Relaxed crystal structures

Tl2W3O12 (Pbcn), relaxed in r2SCAN+U:
{"group": "Pbcn", "cell": {"a": 13.557, "b": 9.883, "c": 9.944}, "sites": [["Tl", "8d", 0.3804, 0.2484, 0.4622], ["W", "4c", 0, 0.479, 0.25], ["W", "8d", 0.3537, 0.4054, 0.1251], ["O", "8d", 0.1407, 0.0842, 0.1043], ["O", "8d", 0.0488, 0.3778, 0.119], ["O", "8d", 0.2652, 0.3347, 0.0143], ["O", "8d", 0.4042, 0.0839, 0.3138], ["O", "8d", 0.4703, 0.3334, 0.0907], ["O", "8d", 0.3209, 0.3723, 0.2952]]}

Ag2W2O7 (Fd-3m), relaxed in r2SCAN+U:
{"group": "Fd-3m", "origin": 2, "cell": {"a": 10.321}, "sites": [["W", "16c", 0, 0, 0], ["Ag", "16d", 0.5, 0.5, 0.5], ["O", "48f", 0.3074, 0.125, 0.125], ["O", "8b", 0.375, 0.375, 0.375]]}

Sn4W4O17 (P1), relaxed in r2SCAN+U:
{"group": "P1", "cell": {"a": 5.592, "b": 12.075, "c": 4.993, "alpha": 91.07, "beta": 89.97, "gamma": 93.49}, "sites": [["Sn", "1a", 0.265, 0, 0.185], ["Sn", "1a", 0.6951, -0.0187, 0.6926], ["Sn", "1a", 0.2682, 0.49, 0.3587], ["Sn", "1a", 0.7717, 0.4918, 0.789], ["W", "1a", 0.6415, 0.2516, 0.31], ["W", "1a", 0.8881, 0.743, 0.3344], ["W", "1a", 0.3817, 0.7372, 0.839], ["W", "1a", 0.1416, 0.2516, 0.8132], ["O", "1a", 0.3751, 0.3041, 1.0387], ["O", "1a", 0.1842, 0.6996, 1.1145], ["O", "1a", 0.1584, 0.7803, 0.6209], ["O", "1a", 0.3233, 0.215, 0.5359], ["O", "1a", 0.6815, 0.7018, 0.0697], ["O", "1a", 0.8732, 0.2994, 0.0811], ["O", "1a", 0.8271, 0.2067, 0.5787], ["O", "1a", 0.6641, 0.7921, 0.5778], ["O", "1a", 0.5654, 0.1154, 0.1481], ["O", "1a", 0.9748, 0.8881, 0.2197], ["O", "1a", 0.9097, 0.6026, 0.4785], ["O", "1a", 0.5907, 0.3957, 0.4666], ["O", "1a", 0.4628, 0.8888, 0.9888], ["O", "1a", 0.0956, 0.1145, 0.9804], ["O", "1a", 0.0876, 0.397, 0.6717], ["O", "1a", 0.4146, 0.5994, 0.6844], ["O", "1a", 0.3556, -0.0067, 0.5561]]}

W2Sb4O13 (P1), relaxed in r2SCAN+U:
{"group": "P1", "cell": {"a": 9.18, "b": 5.004, "c": 5.572, "alpha": 89.15, "beta": 91.35, "gamma": 87.05}, "sites": [["W", "1a", 0, 0.7524, 0.04], ["W", "1a", -0.0125, 0.252, 0.5443], ["Sb", "1a", 0.3465, 0.889, 0.7087], ["Sb", "1a", 0.329, 0.3344, 0.2745], ["Sb", "1a", 0.6677, 0.7536, 0.4069], ["Sb", "1a", 0.6456, 0.3381, 0.9176], ["O", "1a", 0.1998, 0.8326, 0.964], ["O", "1a", 0.1906, 0.1008, 0.5153], ["O", "1a", 0.8117, 0.6439, 1.0255], ["O", "1a", 0.8005, 0.4012, 0.4963], ["O", "1a", 0.0532, 0.5185, 0.285], ["O", "1a", 0.0364, 0.4551, 0.7877], ["O", "1a", 0.9592, 0.0369, 0.2252], ["O", "1a", 0.9412, 0.9655, 0.7228], ["O", "1a", 0.46, 1.0356, 0.4381], ["O", "1a", 0.4468, 0.1248, 0.9209], ["O", "1a", 0.5685, 0.6498, 0.7163], ["O", "1a", 0.548, 0.5117, 0.204], ["O", "1a", 0.3087, 0.5581, 0.5678]]}

W2Sb4O13 (P1), relaxed in r2SCANh:
{"group": "P1", "cell": {"a": 9.159, "b": 4.995, "c": 5.569, "alpha": 89.1, "beta": 91.42, "gamma": 87.01}, "sites": [["W", "1a", 0, 0.7524, 0.04], ["W", "1a", -0.0133, 0.2518, 0.5438], ["Sb", "1a", 0.3454, 0.8868, 0.7056], ["Sb", "1a", 0.3263, 0.3314, 0.2747], ["Sb", "1a", 0.666, 0.7501, 0.4061], ["Sb", "1a", 0.6421, 0.3328, 0.9167], ["O", "1a", 0.2009, 0.8301, 0.9595], ["O", "1a", 0.191, 0.101, 0.5132], ["O", "1a", 0.8136, 0.6467, 0.0214], ["O", "1a", 0.8008, 0.3998, 0.4909], ["O", "1a", 0.0541, 0.5186, 0.2822], ["O", "1a", 0.0362, 0.4548, 0.7838], ["O", "1a", 0.9612, 0.0374, 0.222], ["O", "1a", 0.9421, 0.9656, 0.7192], ["O", "1a", 0.4586, 0.0319, 0.4355], ["O", "1a", 0.4478, 0.1219, 0.9149], ["O", "1a", 0.5676, 0.6449, 0.7142], ["O", "1a", 0.5482, 0.5092, 0.2022], ["O", "1a", 0.3092, 0.5569, 0.5634]]}

Sn8W8O33 (P1), relaxed in r2SCAN+U:
{"group": "P1", "cell": {"a": 7.509, "b": 11.909, "c": 7.52, "alpha": 89.44, "beta": 96.39, "gamma": 91.39}, "sites": [["Sn", "1a", 0.1875, 0, 0.9325], ["Sn", "1a", 0.7459, -0.0006, 0.4757], ["Sn", "1a", 0.6574, 0.9921, 1.0052], ["Sn", "1a", 0.2842, -0.003, 0.4934], ["Sn", "1a", 0.2728, 0.5014, 0.0103], ["Sn", "1a", 0.7776, 0.4898, 0.4966], ["Sn", "1a", 0.7398, 0.4998, 0.9703], ["Sn", "1a", 0.2416, 0.4943, 0.4648], ["W", "1a", 0.4468, 0.2532, 0.7886], ["W", "1a", 0.9488, 0.2478, 0.2851], ["W", "1a", 0.5567, 0.7479, 0.6948], ["W", "1a", 0.0643, 0.7489, 0.1882], ["W", "1a", 0.5665, 0.7419, 0.1997], ["W", "1a", 0.0524, 0.744, 0.6855], ["W", "1a", 0.4517, 0.2516, 0.2913], ["W", "1a", 0.9484, 0.253, 0.7881], ["O", "1a", 0.1797, 0.2995, 0.8061], ["O", "1a", 0.6815, 0.3024, 0.3092], ["O", "1a", 0.0795, 0.7027, 0.9176], ["O", "1a", 0.5858, 0.7003, 0.431], ["O", "1a", 0.3389, 0.7812, 0.1818], ["O", "1a", 0.8277, 0.7948, 0.6725], ["O", "1a", 0.4286, 0.2139, 0.0603], ["O", "1a", 0.9274, 0.2082, 0.559], ["O", "1a", 0.3242, 0.7052, 0.6725], ["O", "1a", 0.8314, 0.7027, 0.1647], ["O", "1a", 0.4234, 0.2979, 0.5574], ["O", "1a", 0.9307, 0.2973, 0.0557], ["O", "1a", 0.6742, 0.2066, 0.8049], ["O", "1a", 0.1788, 0.2036, 0.3074], ["O", "1a", 0.5782, 0.7984, 0.9254], ["O", "1a", 0.0798, 0.7917, 0.4195], ["O", "1a", 0.3359, 0.105, 0.7497], ["O", "1a", 0.8338, 0.1119, 0.2475], ["O", "1a", 0.0458, 0.8917, 0.0865], ["O", "1a", 0.5155, 0.8945, 0.5885], ["O", "1a", 0.6531, 0.6078, 0.7475], ["O", "1a", 0.1578, 0.6022, 0.2329], ["O", "1a", 0.5009, 0.3954, 0.8879], ["O", "1a", 0.9978, 0.3959, 0.392], ["O", "1a", 0.1596, 0.8947, 0.7254], ["O", "1a", 0.6779, 0.8876, 0.2469], ["O", "1a", 0.9955, 0.1103, 0.891], ["O", "1a", 0.5061, 0.1125, 0.4037], ["O", "1a", 0.3487, 0.3976, 0.2465], ["O", "1a", 0.8491, 0.3965, 0.7407], ["O", "1a", 0.5173, 0.5999, 0.0938], ["O", "1a", 0.0018, 0.6041, 0.5875], ["O", "1a", 0.4049, -0.0065, 0.0876]]}

Sn8W8O33 (P1), relaxed in r2SCAN+U:
{"group": "P1", "cell": {"a": 5.608, "b": 11.934, "c": 9.985, "alpha": 90.83, "beta": 90.08, "gamma": 91.64}, "sites": [["Sn", "1a", 0.245, 0, 0.065], ["Sn", "1a", 0.2149, -0.0085, 0.5876], ["Sn", "1a", 0.6642, 0.9843, 0.3398], ["Sn", "1a", 0.7469, -0.0075, 0.8792], ["Sn", "1a", 0.2468, 0.4903, 0.1316], ["Sn", "1a", 0.2459, 0.4931, 0.6299], ["Sn", "1a", 0.7546, 0.4894, 0.3475], ["Sn", "1a", 0.7422, 0.4936, 0.8449], ["W", "1a", 0.6313, 0.2485, 0.1109], ["W", "1a", 0.6404, 0.2454, 0.6076], ["W", "1a", 0.8531, 0.7448, 0.1219], ["W", "1a", 0.8366, 0.7396, 0.6158], ["W", "1a", 0.3383, 0.7363, 0.3708], ["W", "1a", 0.3468, 0.7418, 0.8639], ["W", "1a", 0.1395, 0.247, 0.3628], ["W", "1a", 0.1338, 0.2504, 0.8562], ["O", "1a", 0.3521, 0.2953, -0.021], ["O", "1a", 0.3706, 0.2999, 0.4751], ["O", "1a", 0.138, 0.7057, -0.0052], ["O", "1a", 0.1204, 0.6879, 0.4896], ["O", "1a", 0.1365, 0.7849, 0.2461], ["O", "1a", 0.1375, 0.7862, 0.7428], ["O", "1a", 0.3241, 0.2104, 0.2213], ["O", "1a", 0.3343, 0.2042, 0.7298], ["O", "1a", 0.641, 0.7101, -0.0086], ["O", "1a", 0.618, 0.688, 0.4957], ["O", "1a", 0.8497, 0.2908, -0.0115], ["O", "1a", 0.866, 0.2974, 0.4922], ["O", "1a", 0.8272, 0.2029, 0.2393], ["O", "1a", 0.8385, 0.1998, 0.7403], ["O", "1a", 0.6443, 0.7924, 0.2483], ["O", "1a", 0.6338, 0.788, 0.7447], ["O", "1a", 0.5636, 0.1022, 0.0281], ["O", "1a", 0.5727, 0.1093, 0.5315], ["O", "1a", 0.9253, 0.9025, 0.0524], ["O", "1a", 0.9103, 0.8755, 0.5434], ["O", "1a", 0.887, 0.6031, 0.1868], ["O", "1a", 0.8996, 0.5973, 0.6932], ["O", "1a", 0.5814, 0.3927, 0.184], ["O", "1a", 0.5782, 0.3912, 0.6886], ["O", "1a", 0.4089, 0.878, 0.4565], ["O", "1a", 0.4104, 0.894, 0.9386], ["O", "1a", 0.0961, 0.1123, 0.4391], ["O", "1a", 0.0764, 0.104, 0.9418], ["O", "1a", 0.0743, 0.3965, 0.2868], ["O", "1a", 0.08, 0.3919, 0.7881], ["O", "1a", 0.3971, 0.5991, 0.2867], ["O", "1a", 0.3932, 0.5989, 0.7949], ["O", "1a", 0.3378, 0.9902, 0.2458]]}

Sn8W8O33 (P1), relaxed in r2SCAN+U:
{"group": "P1", "cell": {"a": 11.22, "b": 11.936, "c": 5.001, "alpha": 90.69, "beta": 90.29, "gamma": 91.65}, "sites": [["Sn", "1a", 0.125, 0, 0.12], ["Sn", "1a", 0.6061, -0.0032, 0.1955], ["Sn", "1a", 0.3362, 0.9765, 0.6388], ["Sn", "1a", 0.8665, 0.0021, 0.786], ["Sn", "1a", 0.1272, 0.4881, 0.2671], ["Sn", "1a", 0.6209, 0.497, 0.2813], ["Sn", "1a", 0.3817, 0.4875, 0.7026], ["Sn", "1a", 0.8651, 0.5046, 0.7086], ["W", "1a", 0.3178, 0.2481, 0.2249], ["W", "1a", 0.8187, 0.2526, 0.2395], ["W", "1a", 0.4208, 0.7402, 0.2416], ["W", "1a", 0.9223, 0.7508, 0.2532], ["W", "1a", 0.17, 0.7361, 0.746], ["W", "1a", 0.6702, 0.7485, 0.7494], ["W", "1a", 0.0659, 0.2565, 0.7297], ["W", "1a", 0.5707, 0.2458, 0.7366], ["O", "1a", 0.1758, 0.3011, -0.0215], ["O", "1a", 0.6821, 0.2987, -0.0284], ["O", "1a", 0.0661, 0.7021, 0.0047], ["O", "1a", 0.5654, 0.6989, -0.0017], ["O", "1a", 0.0647, 0.787, 0.5086], ["O", "1a", 0.5664, 0.7894, 0.5018], ["O", "1a", 0.1657, 0.2143, 0.4765], ["O", "1a", 0.6673, 0.2073, 0.4671], ["O", "1a", 0.3105, 0.6903, 0.004], ["O", "1a", 0.8229, 0.7138, -0.0214], ["O", "1a", 0.4274, 0.2934, -0.0159], ["O", "1a", 0.9302, 0.3012, 0.008], ["O", "1a", 0.4171, 0.2033, 0.4825], ["O", "1a", 0.9167, 0.2075, 0.508], ["O", "1a", 0.3185, 0.7879, 0.5094], ["O", "1a", 0.813, 0.7994, 0.4839], ["O", "1a", 0.2764, 0.1096, 0.0719], ["O", "1a", 0.7921, 0.1099, 0.0892], ["O", "1a", 0.4509, 0.8803, 0.1123], ["O", "1a", 0.9657, 0.904, 0.1066], ["O", "1a", 0.4521, 0.5984, 0.3973], ["O", "1a", 0.9359, 0.6096, 0.3878], ["O", "1a", 0.2908, 0.3945, 0.3771], ["O", "1a", 0.7895, 0.3963, 0.3962], ["O", "1a", 0.2135, 0.8841, 0.9101], ["O", "1a", 0.6984, 0.893, 0.9033], ["O", "1a", 0.0354, 0.111, 0.9026], ["O", "1a", 0.5484, 0.1086, 0.8832], ["O", "1a", 0.0403, 0.3983, 0.5913], ["O", "1a", 0.5391, 0.3945, 0.5876], ["O", "1a", 0.1913, 0.5987, 0.5912], ["O", "1a", 0.7001, 0.6044, 0.6003], ["O", "1a", 0.1669, 0.9927, 0.4889]]}

Sn8W8O33 (P1), relaxed in r2SCAN+U:
{"group": "P1", "cell": {"a": 5.56, "b": 12.087, "c": 9.904, "alpha": 90.04, "beta": 89.88, "gamma": 91.32}, "sites": [["W", "1a", 0.24, 0, 0.062], ["Sn", "1a", 0.2428, 1.0076, 0.6176], ["Sn", "1a", 0.7465, 1.0076, 0.3975], ["Sn", "1a", 0.7406, 0.9993, 0.8868], ["Sn", "1a", 0.1893, 0.5121, 0.1554], ["Sn", "1a", 0.1854, 0.5265, 0.6167], ["Sn", "1a", 0.6957, 0.5186, 0.3734], ["Sn", "1a", 0.7098, 0.5048, 0.8605], ["W", "1a", 0.6153, 0.255, 0.138], ["W", "1a", 0.6274, 0.2516, 0.6329], ["Sn", "1a", 0.8534, 0.7514, 0.1289], ["W", "1a", 0.8546, 0.755, 0.6271], ["W", "1a", 0.3536, 0.7605, 0.3775], ["W", "1a", 0.3545, 0.7356, 0.8786], ["W", "1a", 0.1272, 0.2508, 0.3817], ["W", "1a", 0.1169, 0.263, 0.8767], ["O", "1a", 0.3295, 0.2917, 1.0111], ["O", "1a", 0.3447, 0.2913, 0.5073], ["O", "1a", 0.1437, 0.6988, 1.0129], ["O", "1a", 0.1453, 0.697, 0.5269], ["O", "1a", 0.0951, 0.7907, 0.2796], ["O", "1a", 0.1259, 0.7951, 0.7656], ["O", "1a", 0.3418, 0.2038, 0.2554], ["O", "1a", 0.3324, 0.2062, 0.7585], ["O", "1a", 0.6267, 0.7002, 0.9835], ["O", "1a", 0.6467, 0.7028, 0.4972], ["O", "1a", 0.824, 0.286, 0.9998], ["O", "1a", 0.8414, 0.2909, 0.5042], ["O", "1a", 0.8348, 0.1974, 0.2521], ["O", "1a", 0.8429, 0.2011, 0.7581], ["O", "1a", 0.5862, 0.8013, 0.2524], ["O", "1a", 0.6228, 0.7948, 0.7488], ["O", "1a", 0.5284, 0.0918, 0.0449], ["O", "1a", 0.5688, 0.1036, 0.559], ["O", "1a", 0.9368, 0.907, 0.0409], ["O", "1a", 0.9022, 0.8932, 0.5539], ["O", "1a", 0.8716, 0.5959, 0.2115], ["O", "1a", 0.8791, 0.6025, 0.7064], ["O", "1a", 0.5964, 0.3889, 0.2083], ["O", "1a", 0.5926, 0.389, 0.706], ["O", "1a", 0.392, 0.8897, 0.474], ["O", "1a", 0.4059, 0.8918, 0.9684], ["O", "1a", 0.0672, 0.1055, 0.4626], ["O", "1a", 0.0618, 0.1038, 0.9674], ["O", "1a", 0.084, 0.3876, 0.308], ["O", "1a", 0.0815, 0.3976, 0.8101], ["O", "1a", 0.3736, 0.6028, 0.3144], ["O", "1a", 0.3731, 0.6011, 0.7926], ["O", "1a", 0.228, 0.9949, 0.2334]]}

Sn7GeW8O33 (P1), relaxed in r2SCAN+U:
{"group": "P1", "cell": {"a": 5.576, "b": 11.987, "c": 10.001, "alpha": 89.95, "beta": 90.55, "gamma": 89.2}, "sites": [["Ge", "1a", 0.1847, -0.0236, 0.0435], ["Sn", "1a", 0.2025, -0.0183, 0.5887], ["Sn", "1a", 0.6058, 0.9847, 0.3055], ["Sn", "1a", 0.6998, -0.0049, 0.8754], ["Sn", "1a", 0.2826, 0.4826, 0.1316], ["Sn", "1a", 0.2899, 0.4771, 0.626], ["Sn", "1a", 0.782, 0.4818, 0.3504], ["Sn", "1a", 0.7859, 0.4898, 0.8449], ["W", "1a", 0.6712, 0.2451, 0.1113], ["W", "1a", 0.6696, 0.2403, 0.6109], ["W", "1a", 0.8497, 0.7403, 0.1198], ["W", "1a", 0.8272, 0.7431, 0.6156], ["W", "1a", 0.3294, 0.7362, 0.3667], ["W", "1a", 0.3437, 0.7361, 0.8615], ["W", "1a", 0.1709, 0.2428, 0.3689], ["W", "1a", 0.1651, 0.2435, 0.8662], ["O", "1a", 0.357, 0.2906, 0.0038], ["O", "1a", 0.3646, 0.2976, 0.5061], ["O", "1a", 0.1379, 0.706, -0.0042], ["O", "1a", 0.1156, 0.6935, 0.4862], ["O", "1a", 0.119, 0.7867, 0.2385], ["O", "1a", 0.1232, 0.7863, 0.7434], ["O", "1a", 0.4076, 0.2106, 0.2555], ["O", "1a", 0.3975, 0.2012, 0.7562], ["O", "1a", 0.641, 0.712, -0.0161], ["O", "1a", 0.6137, 0.6969, 0.49], ["O", "1a", 0.8666, 0.2939, -0.0194], ["O", "1a", 0.8711, 0.2946, 0.4844], ["O", "1a", 0.8992, 0.2088, 0.2325], ["O", "1a", 0.895, 0.1996, 0.7371], ["O", "1a", 0.628, 0.7981, 0.2359], ["O", "1a", 0.612, 0.793, 0.7402], ["O", "1a", 0.6192, 0.1075, 0.0399], ["O", "1a", 0.6063, 0.1084, 0.5446], ["O", "1a", 0.9059, 0.9028, 0.036], ["O", "1a", 0.8975, 0.8802, 0.5458], ["O", "1a", 0.8785, 0.6029, 0.1873], ["O", "1a", 0.8913, 0.603, 0.6913], ["O", "1a", 0.6137, 0.3955, 0.1856], ["O", "1a", 0.6109, 0.3926, 0.6942], ["O", "1a", 0.3809, 0.8851, 0.4361], ["O", "1a", 0.3862, 0.899, 0.9397], ["O", "1a", 0.1249, 0.1072, 0.4391], ["O", "1a", 0.1122, 0.0968, 0.9442], ["O", "1a", 0.1131, 0.3956, 0.2937], ["O", "1a", 0.1184, 0.387, 0.7901], ["O", "1a", 0.3964, 0.6025, 0.2847], ["O", "1a", 0.3907, 0.598, 0.7973], ["O", "1a", 0.2816, 0.9969, 0.2012]]}

Sn7GeW8O33 (P1), relaxed in r2SCAN+U:
{"group": "P1", "cell": {"a": 5.506, "b": 12.079, "c": 9.8, "alpha": 89.53, "beta": 90.01, "gamma": 91.55}, "sites": [["W", "1a", 0.24, 0, 0.062], ["Sn", "1a", 0.2578, 1.0082, 0.6097], ["Sn", "1a", 0.7626, 1.013, 0.3843], ["Sn", "1a", 0.74, 0.9904, 0.8834], ["Sn", "1a", 0.1957, 0.519, 0.1411], ["Sn", "1a", 0.213, 0.5313, 0.6108], ["Sn", "1a", 0.7112, 0.5271, 0.3649], ["Sn", "1a", 0.732, 0.5062, 0.8574], ["W", "1a", 0.6213, 0.2584, 0.132], ["W", "1a", 0.6333, 0.2538, 0.6267], ["Ge", "1a", 0.8674, 0.752, 0.1229], ["W", "1a", 0.8708, 0.7566, 0.6192], ["W", "1a", 0.3707, 0.7634, 0.361], ["W", "1a", 0.3692, 0.7375, 0.8801], ["W", "1a", 0.1328, 0.2569, 0.3772], ["W", "1a", 0.1223, 0.2617, 0.8682], ["O", "1a", 0.3334, 0.2896, 1.0078], ["O", "1a", 0.348, 0.2986, 0.5074], ["O", "1a", 0.1415, 0.7027, 1.0091], ["O", "1a", 0.1566, 0.7009, 0.512], ["O", "1a", 0.1148, 0.7904, 0.2548], ["O", "1a", 0.147, 0.7937, 0.757], ["O", "1a", 0.3587, 0.2076, 0.2563], ["O", "1a", 0.346, 0.2022, 0.7551], ["O", "1a", 0.6445, 0.7086, 0.9913], ["O", "1a", 0.6542, 0.7041, 0.4899], ["O", "1a", 0.8288, 0.2858, 0.9884], ["O", "1a", 0.8461, 0.2982, 0.4961], ["O", "1a", 0.8495, 0.2011, 0.2461], ["O", "1a", 0.8569, 0.1989, 0.7486], ["O", "1a", 0.6226, 0.7998, 0.2399], ["O", "1a", 0.6426, 0.7948, 0.7462], ["O", "1a", 0.5327, 0.0882, 0.0454], ["O", "1a", 0.5773, 0.1082, 0.5473], ["O", "1a", 0.9391, 0.8977, 0.0406], ["O", "1a", 0.9142, 0.8953, 0.5454], ["O", "1a", 0.8813, 0.6089, 0.1991], ["O", "1a", 0.8973, 0.6024, 0.6971], ["O", "1a", 0.6126, 0.3935, 0.1968], ["O", "1a", 0.6064, 0.389, 0.7074], ["O", "1a", 0.4033, 0.8924, 0.4571], ["O", "1a", 0.4095, 0.8927, 0.9633], ["O", "1a", 0.0742, 0.1112, 0.4612], ["O", "1a", 0.0628, 0.1009, 0.9658], ["O", "1a", 0.0981, 0.393, 0.2984], ["O", "1a", 0.0996, 0.3962, 0.7986], ["O", "1a", 0.3851, 0.6051, 0.3018], ["O", "1a", 0.3927, 0.6015, 0.7965], ["O", "1a", 0.2116, 1.0019, 0.235]]}
